Relaxed crystal structures

KBiTi2O6 (R3), relaxed in HSE06:
{"group": "R3", "cell": {"a": 5.263, "c": 18.652}, "sites": [["K", "3a", 0, 0, 0.349], ["Bi", "3a", 0, 0, 0.5894], ["Ti", "3a", 0, 0, 0.1386], ["Ti", "3a", 0, 0, 0.8079], ["O", "9b", 0.3302, 0.0187, 0.2058], ["O", "9b", 0.6688, 0.9272, 0.7563]]}

KBiTi2O6 (C2/m), relaxed in HSE06:
{"group": "C2/m", "cell": {"a": 5.465, "b": 9.391, "c": 6.801, "beta": 104.13}, "sites": [["Bi", "2a", 0, 0, 0], ["Ti", "4g", 0, 0.3328, 0], ["K", "2d", 0, 0.5, 0.5], ["O", "4i", 0.6649, 0, 0.1563], ["O", "8j", 0.2412, 0.189, 0.1567]]}

KBi2NbO6 (P-3), relaxed in HSE06:
{"group": "P-3", "cell": {"a": 5.922, "c": 6.819}, "sites": [["Nb", "1a", 0, 0, 0], ["K", "1b", 0, 0, 0.5], ["Bi", "2d", "1/3", "2/3", 1.0026], ["O", "6g", 0.315, 0.0802, 0.1587]]}

KNbO3 (R-3), relaxed in HSE06:
{"group": "R-3", "cell": {"a": 5.582, "c": 20.08}, "sites": [["K", "3a", 0, 0, 0], ["K", "3b", 0, 0, 0.5], ["Nb", "6c", 0, 0, 0.1809], ["O", "18f", 0.3365, 0.0927, 0.2229]]}

BiBO3 (R3), relaxed in HSE06:
{"group": "R3", "cell": {"a": 5.079, "c": 9.21}, "sites": [["B", "3a", 0, 0, 0], ["Bi", "3a", 0, 0, 0.4711], ["O", "9b", 0.2477, 0.2885, -0.0038]]}

KBiTi2O6 (P3), relaxed in HSE06:
{"group": "P3", "cell": {"a": 5.243, "c": 6.897}, "sites": [["K", "1a", 0, 0, 0.943], ["Bi", "1b", "1/3", "2/3", 0.6951], ["Ti", "1a", 0, 0, 0.3932], ["Ti", "1c", "2/3", "1/3", 0.3773], ["O", "3d", 0.3309, 0.0236, 0.5713], ["O", "3d", 0.3298, 0.2663, 0.2538]]}

KAuO2 (Cmcm), relaxed in HSE06:
{"group": "Cmcm", "cell": {"a": 4.398, "b": 12.002, "c": 5.972}, "sites": [["K", "4c", 0, 0.2947, 0.25], ["Au", "4c", 0, 0.0023, 0.25], ["O", "8f", 0, 0.1099, -0.0047]]}
